Relaxed surfaces of BaTb2O4 (Pnma)

Miller indices refer to the conventional cell with roughly a = 10.5 Å, b = 3.5 Å, c = 12.2 Å. A slab's termination, or an adsorbate's site, needn't be the most stable one. Unless it was free, the lattice is the bulk crystal's, which may come from another functional.

A (001) slab (4 Ba, 16 O and 8 Tb atoms), relaxed in r2SCAN:
28
Lattice="3.476 0 0 0 10.4403 0 0 0 27.1702" pbc="T T F"
O 0.869 5.275 8.191
Ba 0.869 7.631 8.816
O 2.607 2.176 8.985
Tb 2.607 4.414 9.208
Tb 0.869 0.881 9.301
O 2.607 9.675 9.425
O 2.607 6.523 10.444
O 0.869 4.02 10.899
O 0.869 0.666 11.417
Tb 2.607 9.569 11.852
Tb 0.869 5.987 11.971
Ba 2.607 2.629 12.31
O 0.869 8.248 12.513
O 2.607 5.383 13.298
O 2.607 0.163 13.872
O 0.869 3.028 14.657
Ba 2.607 7.849 14.86
Tb 0.869 0.767 15.199
Tb 2.607 4.349 15.318
O 0.869 5.886 15.753
O 0.869 9.24 16.272
O 2.607 1.303 16.726
O 2.607 4.454 17.745
Tb 0.869 6.101 17.869
Tb 2.607 9.635 17.962
O 2.607 7.396 18.185
Ba 0.869 2.411 18.354
O 0.869 0.055 18.979

A (100) slab (8 Ba, 32 O and 16 Tb atoms), relaxed in r2SCAN:
56
Lattice="6.9519 0 0 0 12.1669 0 0 0 26.2963" pbc="T T F"
Ba 4.28 7.16 7.951
Ba 6.31 1.928 8.117
O 4.358 4.75 8.376
O 0.73 3.989 8.526
O 0.77 0.166 9.262
O 4.473 0.179 9.302
Tb 2.515 4.556 9.676
O 2.674 6.888 9.744
Tb 6.063 4.78 9.84
O 5.987 7.034 9.754
Tb 2.617 11.023 9.768
Tb 6.078 10.846 9.909
O 4.271 9.531 10.224
O 0.949 9.645 10.384
O 6.068 2.599 10.687
O 2.621 2.688 10.947
Tb 0.9 7.478 11.041
O 0.868 5.217 11.287
Tb 4.327 7.449 11.344
Tb 0.878 1.38 11.399
Tb 4.349 1.364 11.353
O 4.377 5.197 11.424
O 2.6 11.976 11.678
O 6.099 11.908 11.76
O 2.551 7.982 12.707
O 6.106 8.06 12.704
Ba 2.611 4.335 13.102
Ba 0.877 10.307 13.105
Ba 6.075 4.223 13.191
Ba 4.341 10.418 13.194
O 4.401 1.898 13.589
O 0.846 1.976 13.592
O 0.853 5.825 14.536
O 4.352 5.893 14.618
Tb 2.603 7.448 14.943
Tb 6.074 7.463 14.898
O 2.575 11.28 14.873
Tb 2.624 1.366 14.952
O 6.084 11.3 15.01
Tb 6.052 1.394 15.255
O 4.331 8.771 15.349
O 0.884 8.683 15.609
O 6.003 3.562 15.912
O 2.681 3.448 16.072
Tb 0.873 4.762 16.388
O 0.965 0.95 16.543
Tb 4.335 4.94 16.528
Tb 0.889 10.864 16.456
O 4.278 0.805 16.552
Tb 4.437 10.639 16.62
O 6.182 6.249 17.034
O 2.479 6.263 16.994
O 6.222 10.073 17.77
O 2.594 10.833 17.921
Ba 0.642 8.011 18.18
Ba 2.672 1.076 18.345

A (112) slab (16 Ba, 64 O and 32 Tb atoms), relaxed in r2SCAN with the first 42 atoms held:
112
Lattice="11.0037 0 0 2.1961 13.8398 0 0 0 27.2235" pbc="T T F"
O 8.406 2.57 11.529
Ba 3.273 2.381 11.567
Tb 10.51 1.687 11.848
O 1.432 0.405 11.882
Tb 11.634 8.619 11.864
Tb 5.557 5.476 12.027
Tb 6.681 12.376 12.025
Tb 6.519 1.464 12.299
Tb 7.642 8.363 12.298
O 11.768 13.435 12.442
Tb 1.566 5.221 12.46
Tb 2.69 12.153 12.476
O 4.794 11.27 12.795
Ba 9.926 11.459 12.757
O 5.599 3.445 13.025
Ba 3.876 8.506 13.032
O 4.529 0.517 13.116
O 7.483 6.148 13.12
O 12.554 10.309 13.129
O 9.747 8.578 13.211
O 1.522 7.216 13.525
O 10.579 5.053 13.699
O 2.355 3.69 14.013
O 10.552 1.959 14.095
O 4.619 6.12 14.104
O 7.573 11.751 14.108
Ba 8.226 3.762 14.191
O 6.503 8.823 14.199
O 7.308 0.998 14.429
Ba 2.175 0.809 14.466
Tb 9.412 0.115 14.747
Tb 10.536 7.047 14.764
O 2.53 12.673 14.782
Tb 4.459 3.905 14.926
Tb 5.583 10.805 14.925
Tb 6.544 6.792 15.197
Tb 7.617 13.732 15.198
O 10.669 11.863 15.341
Tb 11.472 3.649 15.359
Tb 12.595 10.581 15.375
O 3.696 9.698 15.694
Ba 8.828 9.887 15.657
O 1.432 8.226 8.133
Ba 10.565 6.6 8.16
O 1.68 5.075 8.406
O 7.434 1.153 8.479
O 4.561 6.516 8.475
O 6.797 9.207 8.52
Ba 4.24 4.011 8.562
O 8.894 12.019 8.637
O 9.558 4.217 8.868
O 2.477 2.006 9.024
Tb 0.58 3.269 9.07
Tb 5.662 0.028 9.215
Tb 6.503 7.13 9.23
Tb 1.614 10.058 9.17
Tb 8.614 10.017 9.415
Tb 7.718 3.024 9.503
Tb 2.647 6.803 9.469
Ba 11.05 13.196 9.525
O 10.722 1.189 9.636
Tb 1.656 0.047 9.701
Ba 5.076 10.258 9.929
O 2.745 11.911 9.9
O 6.678 4.99 10.044
O 5.867 12.913 9.985
O 8.61 7.709 10.184
O 5.57 2.107 10.288
O 10.837 10.154 10.319
O 2.64 8.897 10.622
O 11.677 6.642 10.829
O 3.449 5.238 11.146
O 0.66 3.513 11.223
O 5.719 7.717 11.202
O 8.669 13.332 11.224
Ba 9.345 5.425 11.266
O 7.589 10.41 11.288
O 4.512 1.858 15.936
O 6.382 4.551 16.022
Ba 2.757 6.843 15.958
O 11.442 8.755 16
O 5.629 12.776 15.999
O 8.653 7.03 16.078
O 11.428 5.627 16.394
O 9.462 3.372 16.602
O 1.264 2.114 16.905
O 6.532 10.161 16.935
O 3.492 4.559 17.039
O 5.424 7.278 17.18
O 8.43 13.194 17.239
O 9.357 0.357 17.324
Ba 7.026 2.01 17.295
Tb 10.446 12.221 17.522
O 12.384 11.079 17.588
Tb 4.384 9.244 17.72
Ba 3.247 12.912 17.698
Tb 3.488 2.251 17.809
Tb 9.455 5.465 17.754
Tb 5.599 5.138 17.994
Tb 6.44 12.24 18.008
Tb 10.488 2.21 18.054
Tb 11.522 8.999 18.154
O 9.624 10.262 18.199
O 2.543 8.051 18.356
O 3.208 0.249 18.586
O 5.305 3.061 18.703
O 7.54 5.752 18.749
Ba 7.862 8.257 18.661
O 4.668 11.115 18.744
O 10.421 7.193 18.818
O 10.67 4.042 19.091
Ba 1.537 5.668 19.063

A (210) slab (16 Ba, 64 O and 32 Tb atoms), relaxed in r2SCAN:
112
Lattice="12.1669 0 0 0 12.5431 0 0 0 27.2789" pbc="T T F"
O 6.483 3.869 8.089
O 11.768 10.14 8.089
Ba 7.348 6.162 8.436
Ba 10.902 12.433 8.436
O 3.374 2.833 8.635
O 2.709 9.104 8.635
O 1.54 0.188 8.652
O 4.543 6.46 8.652
O 11.198 2.375 8.992
O 7.052 8.646 8.992
Tb 1.321 2.363 9.125
Tb 4.763 8.634 9.125
Tb 7.436 2.378 9.267
Tb 10.814 8.649 9.267
Tb 4.701 4.338 9.377
Tb 1.382 10.61 9.377
Ba 4.009 0.507 9.543
Ba 2.074 6.779 9.543
O 0.821 4.56 9.686
O 5.263 10.831 9.686
Tb 10.796 4.441 9.784
Tb 7.454 10.713 9.784
O 8.041 0.334 10.089
O 10.21 6.606 10.089
O 8.741 3.672 10.257
O 9.51 9.943 10.257
O 5.929 2.773 10.717
O 0.155 9.045 10.717
O 6.437 5.844 10.871
O 11.814 12.116 10.871
O 1.841 2.086 11.275
O 3.445 4.953 11.281
O 4.243 8.357 11.275
O 2.638 11.224 11.281
Ba 10.359 1.623 11.578
Ba 7.891 7.895 11.578
O 11.227 4.233 11.91
Tb 1.369 4.259 11.919
Tb 4.714 10.531 11.919
O 7.024 10.505 11.91
Tb 7.427 4.217 12.046
Tb 10.824 10.489 12.046
Tb 1.319 0.13 12.354
Tb 4.765 6.402 12.354
Tb 7.413 0.203 12.48
Tb 10.837 6.474 12.48
O 5.18 0.133 12.553
O 0.903 6.404 12.553
Ba 4.245 2.587 12.752
Ba 1.838 8.859 12.752
O 8.752 5.664 13.097
O 9.498 11.936 13.097
O 8.049 2.28 13.155
O 10.201 8.552 13.155
O 5.833 4.773 13.574
O 0.251 11.044 13.574
O 11.916 1.499 13.705
O 6.334 7.77 13.705
O 1.966 3.991 14.124
O 4.118 10.263 14.124
O 2.669 0.607 14.182
O 3.415 6.879 14.182
Ba 10.329 3.684 14.526
Ba 7.922 9.956 14.526
O 11.264 6.139 14.726
O 6.987 12.41 14.726
Tb 1.33 6.069 14.799
Tb 4.754 12.34 14.799
Tb 7.402 6.141 14.925
Tb 10.848 12.413 14.925
Tb 1.343 2.054 15.233
Tb 4.74 8.326 15.233
O 5.143 2.039 15.369
Tb 7.453 2.012 15.36
O 0.94 8.31 15.369
Tb 10.798 8.284 15.36
Ba 4.276 4.648 15.701
Ba 1.808 10.92 15.701
O 9.529 1.319 15.998
O 7.924 4.186 16.004
O 8.722 7.591 15.998
O 10.326 10.457 16.004
O 0.353 0.427 16.408
O 5.73 6.699 16.408
O 12.012 3.498 16.562
O 6.238 9.77 16.562
O 2.657 2.6 17.022
O 3.426 8.871 17.022
O 1.957 5.937 17.19
O 4.126 12.209 17.19
Tb 4.713 1.831 17.495
Tb 1.371 8.102 17.495
O 6.904 1.712 17.593
O 11.346 7.983 17.593
Ba 10.093 5.764 17.735
Ba 8.157 12.036 17.735
Tb 10.784 1.933 17.902
Tb 7.466 8.205 17.902
Tb 1.352 3.894 18.012
Tb 4.731 10.165 18.012
Tb 7.404 3.909 18.154
Tb 10.846 10.18 18.154
O 5.115 3.897 18.287
O 0.969 10.168 18.287
O 9.458 3.439 18.644
O 7.624 6.083 18.627
O 8.793 9.71 18.644
O 10.626 12.355 18.627
Ba 1.264 0.11 18.843
Ba 4.819 6.381 18.843
O 0.399 2.403 19.19
O 5.684 8.674 19.19

A (302) slab (16 Ba, 64 O and 32 Tb atoms), relaxed in r2SCAN with the first 44 atoms held:
112
Lattice="3.476 0 0 0 42.0512 0 0 0 27.5922" pbc="T T F"
O 2.607 19.233 11.724
Tb 0.869 17.678 12.14
Ba 0.869 21.286 12.118
Tb 0.869 38.674 12.126
Ba 2.607 0.288 12.167
Tb 2.607 24.747 12.245
Tb 2.607 3.718 12.278
Tb 0.869 6.843 12.294
O 2.607 16.232 12.25
Tb 0.869 27.866 12.326
O 0.869 36.38 12.321
Ba 0.869 10.273 12.405
Tb 2.607 13.938 12.445
Tb 2.607 34.934 12.431
Ba 2.607 31.326 12.453
O 0.869 33.38 12.847
O 2.607 8.068 13.217
O 0.869 4.857 13.377
O 0.869 23.919 13.436
O 2.607 26.719 13.455
O 2.607 11.998 13.608
O 2.607 38.849 13.651
O 0.869 29.508 13.941
O 0.869 14.308 13.984
O 0.869 41.639 14.137
O 2.607 2.387 14.156
O 2.607 21.449 14.216
O 0.869 18.238 14.375
O 2.607 34.978 14.745
Tb 0.869 12.368 15.147
Ba 0.869 37.031 15.139
Ba 2.607 16.033 15.188
Tb 0.869 33.423 15.161
Tb 0.869 1.559 15.347
O 0.869 10.074 15.342
Tb 2.607 19.464 15.298
Tb 0.869 22.588 15.315
O 2.607 31.977 15.271
Tb 2.607 40.492 15.266
Ba 0.869 26.018 15.425
Ba 2.607 5.02 15.474
Tb 2.607 8.628 15.452
Tb 2.607 29.683 15.466
O 0.869 7.073 15.868
O 0.869 10.175 8.301
O 2.607 24.096 8.393
O 2.607 32.081 8.387
O 0.869 39.204 8.447
O 2.607 13.351 8.451
O 0.869 28.657 8.628
O 2.607 3.523 8.78
Ba 2.607 26.66 9.009
O 2.607 0.538 9.229
Tb 0.869 1.888 9.191
Ba 0.869 5.345 9.165
Tb 0.869 12.245 9.173
Tb 2.607 9.27 9.289
O 0.869 20.735 9.273
Tb 0.869 23.133 9.267
Tb 2.607 29.986 9.254
Tb 0.869 33.009 9.348
Ba 0.869 36.787 9.385
Tb 2.607 40.151 9.361
Ba 2.607 15.54 9.463
Tb 2.607 19.363 9.547
O 0.869 17.739 9.72
O 2.607 34.555 10.074
O 0.869 8.081 10.342
O 2.607 11.036 10.529
O 0.869 31.166 10.456
O 2.607 38.225 10.646
O 0.869 13.909 10.925
O 2.607 22.869 10.909
O 0.869 25.754 10.986
O 0.869 40.661 11.057
O 2.607 5.69 11.176
O 2.607 28.702 11.203
O 0.869 2.555 11.285
O 2.607 23.752 16.307
O 0.869 20.616 16.416
O 0.869 39.655 16.389
O 2.607 27.696 16.536
O 2.607 0.552 16.606
O 0.869 3.437 16.683
O 2.607 12.397 16.667
O 0.869 30.132 16.947
O 0.869 15.27 17.063
O 2.607 37.191 17.136
O 2.607 18.225 17.25
O 0.869 33.803 17.518
O 2.607 8.568 17.872
Tb 0.869 6.943 18.045
Ba 0.869 10.766 18.129
Tb 0.869 28.206 18.231
Ba 2.607 31.57 18.207
Tb 2.607 35.349 18.244
Tb 2.607 3.173 18.326
O 2.607 5.571 18.319
Tb 0.869 17.036 18.303
Tb 0.869 38.372 18.338
Tb 2.607 14.061 18.419
Ba 2.607 20.961 18.427
Tb 2.607 24.418 18.401
O 0.869 25.768 18.363
Ba 0.869 41.698 18.583
O 0.869 22.783 18.813
O 2.607 39.701 18.965
O 0.869 12.955 19.141
O 2.607 29.153 19.145
O 0.869 2.21 19.2
O 0.869 36.276 19.205
O 2.607 16.131 19.291

A (012) slab (16 Ba, 64 O and 32 Tb atoms), relaxed in r2SCAN:
112
Lattice="10.4403 0 0 0 14.013 0 0 0 28.7745" pbc="T T F"
O 6.147 0.397 8.23
O 5.674 11.465 8.308
Ba 7.821 12.507 8.457
O 4.042 8.41 8.675
Ba 2.225 2.922 9.026
O 2.386 5.382 9.088
Tb 5.946 9.425 9.131
Tb 4.32 6.352 9.297
Tb 4.625 13.065 9.316
Tb 5.943 2.212 9.361
O 8.112 10.12 9.541
O 9.681 6.76 9.587
O 10.323 3.533 9.728
O 5.193 4.267 9.839
O 6.437 7.266 9.869
O 1.132 0.65 10.033
Ba 7.888 5.163 10.146
O 4.446 1.166 10.392
Ba 2.607 9.174 10.543
O 3.032 11.96 10.525
Tb 0.78 5.535 10.557
Tb 9.434 8.637 10.563
Tb 9.687 1.64 10.669
O 7.42 2.066 10.896
Tb 0.88 12.568 10.878
O 5.928 12.757 11.02
O 5.294 9.733 11.2
O 9.234 13.402 11.28
O 3.981 6.729 11.446
O 0.239 10.469 11.401
O 0.755 7.474 11.835
O 2.25 3.941 11.887
Tb 6.014 7.719 12.047
Ba 7.837 11.226 11.954
Tb 4.432 4.535 12.131
Tb 6.029 0.637 12.22
Ba 2.625 1.204 12.272
Tb 4.391 11.512 12.333
O 9.695 4.948 12.38
O 8.211 8.333 12.371
O 10.247 1.867 12.721
O 6.417 5.547 12.769
O 5.078 2.552 13.043
O 1.213 12.909 12.992
Ba 7.797 3.39 13.413
O 4.485 13.499 13.412
Tb 9.661 6.91 13.475
O 2.982 10.168 13.494
Tb 0.794 3.768 13.592
Tb 9.617 13.861 13.605
Ba 2.63 7.317 13.71
Tb 0.762 10.645 13.712
O 7.428 0.353 13.923
O 5.945 11.034 13.992
O 5.342 7.992 14.2
O 9.248 11.691 14.346
O 4.027 5.017 14.428
O 0.121 8.716 14.574
O 0.724 5.674 14.782
O 2.208 2.342 14.851
Tb 5.982 6.063 15.063
Ba 7.851 9.391 15.065
Tb 4.397 2.848 15.169
Tb 6.014 12.94 15.183
O 8.202 6.54 15.28
Tb 4.441 9.799 15.3
O 9.705 3.21 15.362
Ba 2.577 13.318 15.362
O 10.298 0.143 15.731
O 6.433 3.799 15.782
O 1.197 11.161 16.006
O 5.027 0.828 16.054
Tb 9.611 5.196 16.442
O 2.991 8.376 16.404
O 4.475 11.76 16.395
Ba 7.845 1.492 16.502
Tb 0.809 2.058 16.555
Tb 9.652 12.173 16.644
Tb 0.794 8.989 16.728
Ba 2.617 5.483 16.821
O 5.975 9.235 16.939
O 7.47 12.767 16.887
O 9.201 9.979 17.328
O 5.459 6.239 17.373
O 4.014 3.306 17.494
O 0.073 6.975 17.575
O 0.708 3.952 17.755
O 2.2 0.629 17.879
Tb 6.1 4.14 17.896
Tb 4.467 1.055 18.106
O 8.253 4.749 18.25
Ba 7.827 7.535 18.231
Tb 4.214 8.072 18.211
Tb 6.001 11.174 18.218
O 9.666 1.53 18.382
Ba 2.668 11.545 18.628
O 6.352 2.045 18.741
O 1.216 9.442 18.905
O 10.413 12.441 18.935
O 5.103 13.175 19.046
O 2.891 6.588 19.234
O 4.461 9.948 19.187
Tb 0.723 0.483 19.414
Tb 9.845 3.643 19.459
Tb 9.54 10.356 19.477
Tb 0.726 7.284 19.643
O 7.606 11.326 19.686
Ba 7.445 13.787 19.749
O 9.262 8.298 20.099
Ba 2.601 4.201 20.317
O 0.927 2.298 20.544
O 0.454 5.243 20.466

A (312) slab (20 Ba, 80 O and 40 Tb atoms), relaxed in r2SCAN:
140
Lattice="14.013 0 0 -5.1734 13.8194 0 0 0 26.9084" pbc="T T F"
O 8.41 3.694 7.739
Ba 9.545 5.962 8.054
O 1.57 9.27 8.16
Ba -4.384 12.918 8.246
O 8.675 8.505 8.284
O 0.626 1.59 8.545
Tb -0.298 10.31 8.49
Tb 7.188 10.318 8.531
O 11.511 2.132 8.579
Tb 6.4 3.769 8.608
O -1.908 5.416 8.57
O -2.384 11.269 8.602
Tb -0.834 3.472 8.656
O 6.736 12.399 8.768
Ba 0.853 6.81 8.896
Tb 9.542 2.477 9.263
O 3.463 7.115 9.326
O -1.242 8.648 9.287
O 4.322 3.671 9.408
O 1.185 4.268 9.447
Ba 1.49 13.632 9.438
Tb 2.467 2.364 9.488
Tb 3.304 9.267 9.49
Tb -3.451 9.351 9.508
O 3.94 0.525 9.622
O 6.724 5.439 9.849
O 8.815 10.743 9.773
O 5.583 9.901 9.888
O 3.098 11.645 9.855
O 7.185 2.444 10.074
O 0.14 11.388 10.307
Ba 12.748 0.729 10.423
Tb 5.137 12.281 10.43
O 9.753 4.185 10.567
Tb 4.339 5.626 10.638
Tb -1.872 12.45 10.633
Tb 11.596 5.617 10.74
O 10.206 7.439 10.724
Ba 7.334 7.763 10.652
O 9.763 0.668 10.764
O -1.228 3.564 10.839
O -4.024 13.251 10.882
O 2.247 9.136 11.426
O -2.87 10.46 11.487
O -0.471 6.298 11.621
Ba 4.991 1.936 11.658
O 2.184 2.47 11.687
Tb 7.725 4.272 11.665
Tb 0.763 4.351 11.663
Ba -0.552 8.915 11.807
Tb 1.955 11.32 11.858
Tb 9.005 11.346 11.865
O 2.617 5.572 12.02
O 6.912 12.247 11.986
O 1.449 13.598 12.047
O 5.023 7.369 12.122
O 5.559 4.425 12.451
O 3.933 12.06 12.54
O -1.616 13.274 12.732
Tb 8.651 0.492 12.776
Ba 11.153 2.879 12.796
O 8.004 6.162 12.78
Tb 1.595 0.586 12.871
O 8.439 9.402 12.922
Ba 5.548 9.887 12.905
O 11.06 5.562 13.05
Tb 2.845 7.57 13.024
Tb 9.844 7.581 12.971
O 13.387 1.298 13.119
O 8.293 2.745 13.225
O 0.546 11.075 13.683
O -4.547 12.521 13.79
Tb -1.005 6.239 13.937
Tb 5.995 6.25 13.885
O -2.22 8.257 13.859
Ba 3.292 3.933 14.004
O 0.4 4.418 13.987
Tb 7.245 13.233 14.038
O 0.835 7.657 14.128
Ba -2.314 10.941 14.112
Tb 0.189 13.328 14.132
O 10.456 0.546 14.176
O 4.907 1.759 14.369
O 3.281 9.395 14.457
O 3.816 6.451 14.786
O 7.39 0.222 14.861
O 1.927 1.572 14.922
O 6.222 8.248 14.888
Tb -0.165 2.474 15.043
Tb 6.885 2.499 15.05
Ba 9.391 4.904 15.101
Tb 1.115 9.548 15.243
Tb 8.077 9.468 15.246
O 6.656 11.35 15.222
O 9.311 7.522 15.287
Ba 3.849 11.884 15.25
O 11.709 3.36 15.421
O 6.592 4.684 15.482
O 12.864 0.568 16.026
O 10.068 10.255 16.07
O -0.923 13.152 16.145
O -1.367 6.381 16.185
Tb -2.756 8.202 16.169
Tb 10.711 1.369 16.275
Ba 1.505 6.056 16.256
Tb 4.501 8.193 16.271
O -0.913 9.635 16.341
Tb 3.702 1.538 16.478
Ba -3.908 13.091 16.486
O 8.7 2.432 16.601
O 1.655 11.375 16.834
O 3.257 3.918 17.02
O 5.741 2.174 17.053
O 0.025 3.077 17.135
O 2.116 8.38 17.059
O 4.9 13.295 17.286
Tb 12.291 4.469 17.4
Tb 5.535 4.552 17.418
Tb 6.373 11.455 17.42
Ba 7.35 0.188 17.471
O 7.655 9.551 17.461
O 4.518 10.148 17.5
O 10.082 5.171 17.621
O 5.376 6.704 17.583
Tb -0.702 11.342 17.645
Ba 7.987 7.009 18.013
O 2.104 1.42 18.14
O 11.224 2.55 18.307
O 10.747 8.403 18.338
Tb 2.439 10.05 18.3
Tb 9.674 10.347 18.253
O -2.671 11.688 18.329
Tb 1.651 3.502 18.377
Tb 9.138 3.51 18.418
O 8.213 12.229 18.364
O 0.165 5.314 18.625
Ba 13.224 0.901 18.663
O 7.27 4.549 18.749
Ba -0.706 7.857 18.855
O 0.43 10.126 19.17
